Relaxed surfaces of Sr5Cu2O8 (I4/mmm)

Miller indices refer to the conventional cell with roughly a = 8.2 Å, c = 6.6 Å. A slab's termination, or an adsorbate's site, needn't be the most stable one. Unless it was free, the lattice is the bulk crystal's, which may come from another functional.

A (001) slab (8 Cu, 32 O and 20 Sr atoms), relaxed in r2SCAN+U with the first 20 atoms held:
60
Lattice="8.0729 0 0 0 8.0729 0 0 0 28.4289" pbc="T T F"
Sr 1.808 1.808 12.586
Sr 6.265 1.808 12.586
Sr 4.036 4.036 12.586
Sr 1.808 6.265 12.586
Sr 6.265 6.265 12.586
O 4.036 1.871 14.113
O 1.871 4.036 14.113
O 6.202 4.036 14.113
O 4.036 6.202 14.113
Cu 4.036 0 14.214
Cu 0 4.036 14.214
O 2.166 0 14.316
O 5.907 0 14.316
O 0 2.166 14.316
O 0 5.907 14.316
Sr 0 0 15.843
Sr 2.229 2.229 15.843
Sr 5.844 2.229 15.843
Sr 2.229 5.844 15.843
Sr 5.844 5.844 15.843
Sr 0 0 6.754
Cu 0 4.036 7.585
O 0 2.297 7.66
O 0 5.776 7.66
O 1.957 0 7.935
O 6.116 0 7.935
Sr 1.928 1.885 9.35
Sr 6.145 1.885 9.35
Sr 1.928 6.188 9.35
Sr 6.145 6.188 9.35
O 4.036 1.866 10.949
O 0 2.193 10.92
Cu 0 4.036 10.945
O 0 5.88 10.92
O 4.036 6.207 10.949
O 2.202 0 10.972
Cu 4.036 0 10.983
O 5.871 0 10.972
O 1.862 4.036 10.952
O 6.211 4.036 10.952
Cu 0 4.036 17.446
O 2.175 0 17.477
Cu 4.036 0 17.484
O 5.898 0 17.477
O 4.036 1.843 17.509
O 0 2.17 17.48
O 1.835 4.036 17.456
O 6.238 4.036 17.456
O 0 5.903 17.48
O 4.036 6.23 17.509
Sr 2.108 2.152 19.079
Sr 5.965 2.152 19.079
Sr 2.108 5.921 19.079
Sr 5.965 5.921 19.079
O 2.079 4.036 20.494
O 5.994 4.036 20.494
Cu 4.036 0 20.844
O 4.036 1.739 20.769
O 4.036 6.334 20.769
Sr 4.036 4.036 21.675

A (501) slab (14 Cu, 56 O and 35 Sr atoms), relaxed in r2SCAN+U:
105
Lattice="8.0729 0 0 4.0365 16.7789 0 0 0 26.1329" pbc="T T F"
O 4.036 13.453 7.825
O 2.257 6.693 7.965
O 5.816 6.693 7.965
Sr 5.832 14.925 7.954
Sr 10.314 14.925 7.954
Cu 4.036 6.684 8.138
O 8.073 16.128 8.186
Sr 8.073 8.268 8.255
O 4.036 16.561 8.497
O 5.822 9.62 8.706
O 10.324 9.62 8.706
Sr 2.17 1.34 8.947
Sr 5.903 1.34 8.947
Cu 4.036 9.627 8.851
O 4.036 2.999 9.074
O 8.073 2.941 9.223
Sr 1.837 4.671 9.277
Sr 6.236 4.671 9.277
Cu 4.036 13.054 9.602
O 5.926 13.266 9.694
O 10.22 13.266 9.694
O 4.036 6.087 9.839
O 8.073 6.245 10.003
Sr 8.073 14.768 10.211
O 5.9 16.131 10.337
O 10.246 16.131 10.337
Cu 4.036 16.15 10.352
Sr 2.159 7.725 10.523
Sr 5.914 7.725 10.523
O 4.036 9.429 10.641
O 8.073 9.217 10.733
Sr 6.273 11.047 10.718
Sr 9.872 11.047 10.718
Cu 8.073 2.544 11.076
O 1.856 2.578 11.078
O 6.217 2.578 11.078
Sr 4.036 3.842 11.364
O 4.036 12.395 11.37
O 8.073 12.557 11.745
O 1.863 5.565 11.771
O 6.21 5.565 11.771
Cu 8.073 5.669 11.794
Sr 5.812 13.994 12.181
Sr 10.334 13.994 12.181
O 4.036 15.806 12.186
Sr 2.189 0.511 12.522
Sr 5.884 0.511 12.522
O 8.073 15.575 12.508
Cu 8.073 8.918 12.61
O 6.205 8.99 12.632
O 9.94 8.99 12.632
O 8.073 2.034 12.889
Sr 4.036 10.456 13.066
O 4.036 2.099 13.244
O 6.205 11.921 13.501
O 9.94 11.921 13.501
Cu 8.073 11.994 13.522
Sr 1.848 3.621 13.611
Sr 6.225 3.621 13.611
O 8.073 5.337 13.625
O 4.036 5.105 13.946
Sr 2.261 6.917 13.952
Sr 5.812 6.917 13.952
Cu 8.073 15.243 14.339
O 8.073 8.354 14.388
O 6.21 15.346 14.362
O 9.936 15.346 14.362
Sr 8.073 0.29 14.769
O 4.036 8.517 14.763
O 2.18 1.555 15.055
Cu 4.036 1.589 15.057
O 5.893 1.555 15.055
Sr 6.273 9.864 15.415
Sr 9.872 9.864 15.415
O 8.073 11.695 15.4
O 4.036 11.482 15.492
Sr 5.914 13.186 15.61
Sr 10.232 13.186 15.61
O 2.173 4.781 15.796
Cu 4.036 4.761 15.781
O 5.9 4.781 15.796
Sr 8.073 6.144 15.921
O 8.073 14.667 16.13
O 4.036 14.824 16.294
O 2.147 7.645 16.439
O 5.926 7.645 16.439
Cu 4.036 7.857 16.531
O 4.036 1.191 16.91
Sr 6.236 16.241 16.856
Sr 9.91 16.241 16.856
O 8.073 1.134 17.059
Sr 1.867 2.792 17.186
Sr 6.206 2.792 17.186
Cu 4.036 11.285 17.281
O 5.822 11.292 17.427
O 10.324 11.292 17.427
O 4.036 4.35 17.636
O 8.073 4.784 17.947
Sr 8.073 12.643 17.878
Cu 4.036 14.228 17.994
Sr 2.241 5.986 18.179
Sr 5.832 5.986 18.179
O 5.816 14.219 18.168
O 10.33 14.219 18.168
O 4.036 7.458 18.308

A (411) slab (12 Cu, 48 O and 30 Sr atoms), relaxed in r2SCAN+U with the first 33 atoms held:
90
Lattice="10.3735 0 0 2.9952 10.9133 0 0 0 26.5873" pbc="T T F"
O 2.542 1.652 11.387
O 7.831 1.334 11.514
Sr 5.187 1.493 11.45
Sr 5.825 5.571 11.772
O 3.132 5.791 11.753
Cu 9.351 0.315 11.919
O 8.319 5.9 12.027
Sr 11.012 5.727 12.163
O 8.908 10.038 12.393
O 3.365 10.064 12.383
Sr 8.639 3.462 12.612
O 0.959 3.289 12.749
Cu 10.301 8.874 12.857
O 6.146 3.398 13.023
Sr 3.452 3.618 13.003
Sr 4.091 7.696 13.325
O 11.82 7.855 13.262
O 6.735 7.537 13.389
Sr 1.734 0.861 13.647
O 9.414 1.081 13.628
Cu 8.255 6.519 13.794
O 4.228 1.19 13.902
Sr 6.921 1.017 14.039
O 4.817 5.328 14.268
O 9.647 5.354 14.258
Sr 7.543 9.665 14.487
O 10.237 9.492 14.624
Cu 6.21 4.163 14.732
O 5.05 9.601 14.898
Sr 12.73 9.821 14.878
O 7.729 3.145 15.137
Sr 10.374 2.986 15.2
O 2.644 2.827 15.264
Sr 3.572 10.64 7.698
O 5.843 10.761 7.671
O 8.55 4.263 8.132
O 3.235 4.232 8.311
Sr 11.15 4.167 8.255
Sr 5.935 4.163 8.404
Cu 7.128 9.707 8.371
O 3.883 8.629 8.686
O 8.479 8.6 8.689
Sr 3.537 1.885 8.878
O 6.165 1.802 9.072
O 0.969 1.853 9.14
Cu 5.19 7.539 9.246
Sr 8.633 2.143 9.342
Sr 8.914 6.212 9.422
O 6.474 6.297 9.45
O 11.889 5.922 9.647
Sr 9.875 10.277 9.912
Cu 3.113 4.978 10.033
O 7.181 10.497 10.029
O 12.389 10.606 10.05
O 10.024 3.759 10.537
O 4.528 3.863 10.505
Sr 4.697 10.45 10.466
Sr 2.308 8.061 10.579
Cu 1.031 2.646 10.981
O 5.093 8.053 11.019
O 10.241 8.138 11.144
Sr 7.613 8.313 11.251
Sr 10.984 7.047 15.435
O 8.329 7.27 15.476
Cu 4.133 1.786 15.661
O 3.123 7.342 15.672
O 0.645 0.619 16.118
O 5.563 0.693 16.088
Sr 5.88 7.327 16.074
O 6.233 4.818 16.478
O 11.376 4.876 16.627
Cu 5.052 10.415 16.611
Sr 3.708 4.871 16.685
Sr 8.659 5.124 16.76
O 6.665 9.501 16.989
O 12.025 9.159 17.149
Sr 9.592 9.212 17.204
Cu 3.002 7.978 17.349
O 4.152 2.436 17.408
Sr 6.804 2.426 17.369
O 9.364 2.674 17.542
Sr 1.653 2.578 17.787
O 10.039 6.858 17.889
O 4.285 6.996 17.918
Sr 9.561 0.344 18.248
Cu 11.34 5.687 18.231
O 1.89 0.211 18.327
Sr 4.344 0.288 18.485
O 6.958 0.255 18.513
O 2.2 4.668 18.879

A (332) slab (14 Cu, 56 O and 35 Sr atoms), relaxed in r2SCAN+U:
105
Lattice="11.3169 0 0 0 11.4168 0 0 0 27.6447" pbc="T T F"
O 2.619 4.129 7.748
O 2.619 7.288 7.748
Sr 4.633 5.708 8.074
O 6.562 4.049 8.502
O 6.562 7.368 8.502
Sr 8.653 2.653 8.971
Cu 3.058 3.015 8.978
Sr 1.114 5.708 9.006
Cu 3.058 8.402 8.978
Sr 8.653 8.764 8.971
Sr 8.087 5.708 9.057
O 10.698 1.52 9.43
O 10.698 9.897 9.43
O 10.454 4.18 9.478
O 10.454 7.236 9.478
Sr 1.351 0 9.775
O 3.507 1.541 9.93
O 3.507 9.876 9.93
O 3.493 4.305 10.133
O 3.493 7.112 10.133
Cu 11.303 2.859 10.525
Cu 11.303 8.558 10.525
Sr 5.713 3.226 10.601
Sr 5.713 8.19 10.601
Sr 5.163 0 10.687
O 7.695 1.562 10.984
O 7.695 9.855 10.984
Sr 9.715 0 11.114
O 7.907 4.198 11.074
O 7.907 7.219 11.074
Sr 10.096 5.708 11.538
O 0.769 4.175 11.598
O 0.769 7.242 11.598
O 0.591 1.514 11.708
O 0.591 9.902 11.708
Sr 2.632 5.708 12.062
Sr 2.791 2.547 12.195
Cu 8.483 2.854 12.186
Cu 8.483 8.562 12.186
Sr 2.791 8.87 12.195
O 5.042 1.508 12.643
O 5.042 9.909 12.643
O 4.922 4.163 12.748
O 4.922 7.254 12.748
Sr 6.987 5.708 12.869
Sr 7.201 0 13.156
O 9.214 1.508 13.249
O 9.214 9.909 13.249
O 9.083 4.15 13.391
O 9.083 7.267 13.391
Sr 0 0 13.822
Cu 5.658 2.839 13.822
Sr 0 3.147 13.822
Sr 0 8.27 13.822
Cu 5.658 8.577 13.822
O 2.234 4.15 14.254
O 2.234 7.267 14.254
O 2.103 1.508 14.395
O 2.103 9.909 14.395
Sr 4.116 0 14.489
Sr 4.33 5.708 14.776
O 6.395 4.163 14.897
O 6.395 7.254 14.897
O 6.275 1.508 15.002
O 6.275 9.909 15.002
Sr 8.526 2.547 15.45
Cu 2.834 2.854 15.459
Cu 2.834 8.562 15.459
Sr 8.526 8.87 15.45
Sr 8.685 5.708 15.582
O 10.726 1.514 15.937
O 10.726 9.902 15.937
O 10.548 4.175 16.046
O 10.548 7.242 16.046
Sr 1.221 5.708 16.107
Sr 1.602 0 16.531
O 3.41 4.198 16.57
O 3.41 7.219 16.57
O 3.622 1.562 16.661
O 3.622 9.855 16.661
Sr 6.154 0 16.957
Sr 5.603 3.226 17.044
Sr 5.603 8.19 17.044
Cu 0.014 2.859 17.12
Cu 0.014 8.558 17.12
O 7.823 4.305 17.512
O 7.823 7.112 17.512
O 7.81 1.541 17.715
O 7.81 9.876 17.715
Sr 9.966 0 17.869
O 0.619 1.52 18.215
O 0.863 4.18 18.166
O 0.863 7.236 18.166
O 0.619 9.897 18.215
Sr 3.23 5.708 18.588
Sr 10.203 5.708 18.639
Sr 2.664 2.653 18.674
Cu 8.259 3.015 18.666
Cu 8.259 8.402 18.666
Sr 2.664 8.764 18.674
O 4.755 4.049 19.142
O 4.755 7.368 19.142
Sr 6.684 5.708 19.57
O 8.698 4.129 19.897
O 8.698 7.288 19.897

A (321) slab (10 Cu, 40 O and 25 Sr atoms), relaxed in r2SCAN+U with the first 30 atoms held:
75
Lattice="6.5723 0 0 -1.499 15.2538 0 0 0 25.9042" pbc="T T F"
O 5.431 4.147 11.025
Sr 4.958 1.667 11.13
O 0.688 13.001 11.295
Cu 1.672 1.555 11.406
O 1.257 5.2 11.45
Sr 3.95 9.045 11.35
Sr 0.115 10.494 11.935
O 2.886 14.38 11.852
O 3.917 6.608 12.018
O 0.473 0.534 12.42
Cu 0.058 4.179 12.464
Sr 2.853 11.943 12.519
O -0.458 7.987 12.574
Sr 3.344 4.067 12.74
O 2.871 1.587 12.845
O 2.202 9.394 13.142
Sr 1.73 6.914 13.247
O 5.531 2.994 13.413
Cu 5.016 6.802 13.523
Sr 0.721 14.292 13.468
O 4.601 10.447 13.567
O 1.157 4.373 13.969
Sr 4.958 0.487 14.052
O 0.688 11.855 14.135
O 3.816 5.781 14.537
Sr 1.123 1.936 14.637
Cu 3.401 9.426 14.582
O 2.886 13.234 14.692
Sr 0.115 9.314 14.858
O -0.357 6.834 14.962
Sr 2.724 13.501 7.427
O 2.234 11.2 7.827
O 4.145 3.358 8.2
Sr 1.737 8.548 8.363
O 4.525 12.519 8.372
Sr 2.741 1.441 8.527
O 0.873 5.989 8.629
Cu 4.995 8.538 8.636
Sr -0.206 3.717 8.837
O 0.762 14.035 8.805
O 3.681 7.409 9.042
Sr 0.115 11.642 9.018
Cu 3.419 11.342 9.283
O 2.98 15.172 9.312
Sr 2.942 5.113 9.558
O -0.216 9.203 9.584
O 0.594 1.481 9.863
O 2.21 10.357 10.28
Cu 1.82 14.143 10.342
Sr 5.115 14.191 10.337
O 2.791 2.681 10.517
Sr -0.539 6.569 10.54
O 4.606 11.466 10.721
O -1.204 14.638 15.395
O 2.288 8.321 15.503
O 2.806 0.299 15.57
Sr 5.647 4.397 15.557
Sr 5.003 12.048 15.624
Cu 1.754 12.111 15.624
O 4.454 9.555 16.11
Sr 2.029 5.967 16.372
O 0.585 11.072 16.559
Cu -0.095 15.234 16.741
O 5.38 2.166 16.757
O 1.2 3.492 16.961
Sr 5.188 7.408 17.118
O 2.888 12.22 17.078
Sr 2.989 14.654 17.108
O 4.1 5.278 17.397
Sr 2.275 9.769 17.541
Cu 0.447 1.912 17.595
O 0.896 7.732 17.703
O 0.014 0.147 17.95
O 2.178 1.108 17.991
Sr 3.466 3.108 17.998

A (312) slab (12 Cu, 48 O and 30 Sr atoms), relaxed in r2SCAN+U:
90
Lattice="6.5723 0 0 0.1153 16.0749 0 0 0 27.2462" pbc="T T F"
Sr 4.404 3.317 7.895
O 5.877 1.34 8.11
O 2.784 9.559 8.167
O 1.162 13.718 8.176
O 4.271 5.662 8.282
Sr 4.871 8.208 8.32
Sr 2.717 12.138 8.53
Sr 1.661 15.926 8.605
Cu 5.114 15.973 8.695
Cu 1.739 8.264 8.763
O 3.934 14.647 8.846
O 2.35 2.558 9.041
O 0.479 7.013 8.959
O 5.462 10.435 9.306
Sr 2.122 5.181 9.408
Sr 6.013 12.951 9.62
O 2.861 7.617 10.023
O 6.156 15.645 10.127
O 1.217 11.354 10.22
O 4.505 3.458 10.251
Sr 0.134 2.25 10.375
Cu 3.358 2.033 10.553
Sr 4.99 6.014 10.583
Cu 0.071 9.971 10.648
Sr 3.425 9.944 10.847
O 2.113 0.694 10.976
O 5.528 8.518 11.083
O 0.495 4.623 11.198
O 3.877 12.456 11.18
Sr 3.899 14.922 11.438
Sr 1.091 7.182 11.837
O 4.492 1.457 11.924
O 2.885 5.408 12.026
O 1.176 9.605 12.155
O 6.087 13.504 12.176
Sr 1.686 12.267 12.427
Cu 1.69 4.063 12.533
Cu 5 12.063 12.64
Sr 6.621 16.057 12.629
Sr 4.958 3.805 12.808
O 0.594 2.592 12.921
O 3.826 10.721 13.196
O 5.546 6.391 13.256
O 2.203 14.583 13.274
Sr 5.565 8.946 13.585
Sr 2.737 1.083 13.661
O 2.756 3.639 13.99
O 6.214 11.521 13.972
O 4.591 15.383 14.05
O 1.136 7.437 14.325
Sr 3.344 6.224 14.439
Sr 1.796 10.047 14.617
Cu 3.417 14.041 14.606
Cu 6.612 5.966 14.713
Sr 0.159 13.837 14.819
O 0.553 0.424 15.091
O 2.331 12.6 15.07
O 5.416 4.621 15.221
O 3.809 8.572 15.322
Sr 0.639 2.847 15.409
Sr 4.518 11.182 15.808
O 1.234 5.406 16.048
O 4.54 13.648 16.066
O 2.773 1.511 16.164
O 6.189 9.335 16.27
Sr 4.877 0.085 16.399
Cu 1.659 0.058 16.598
Sr 3.312 4.015 16.663
Cu 4.944 7.996 16.693
Sr 1.596 7.779 16.871
O 3.797 6.571 16.995
O 0.628 14.75 17.026
O 2.261 10.458 17.119
O 5.441 2.412 17.223
Sr 2.404 13.153 17.626
Sr 6.18 4.849 17.838
O 2.955 15.669 17.94
O 5.952 7.471 18.205
O 1.251 3.016 18.287
O 4.483 11.457 18.4
Cu 6.563 1.765 18.484
Cu 3.303 10.131 18.551
Sr 0.184 10.178 18.641
Sr 5.7 13.966 18.716
Sr 3.431 1.821 18.926
O 4.031 4.367 18.964
O 5.518 0.47 19.079
O 2.425 8.689 19.137
O 0.683 12.386 19.07
Sr 3.898 6.712 19.351
